Relaxed structures from a DFT study of the gas-phase protolysis ZrCl4 + HCOOH → Zr(HCOO)Cl3 + HCl

They can include metastable forms and fragments. Learned potentials proposed many of the starting structures.

A free molecule (1 C, 3 Cl, 1 H, 2 O and 1 Zr atoms, singlet), relaxed in ωB97X-D3(BJ):
8
pbc="F F F"
Zr 0.332 -0.143 0.855
Cl -1.433 -0.155 2.356
Cl 1.801 1.418 1.766
Cl 1.56 -2.107 0.866
O 0.223 1.062 -0.943
C -0.585 0.249 -1.504
H -0.957 0.455 -2.524
O -0.941 -0.779 -0.873

The reactants' complex (1 C, 4 Cl, 2 H, 2 O and 1 Zr atoms, singlet), relaxed in ωB97X-D3(BJ):
10
pbc="F F F"
Zr 0.47 -0.279 1.416
Cl 2.463 -1.283 0.737
Cl 0.503 1.975 2.012
Cl -1.612 -1.249 0.697
Cl 0.339 -1.194 3.551
O 0.483 0.561 -0.714
C -0.116 0.632 -1.78
H 0.291 1.21 -2.626
O -1.256 0.064 -2.047
H -1.564 -0.438 -1.248
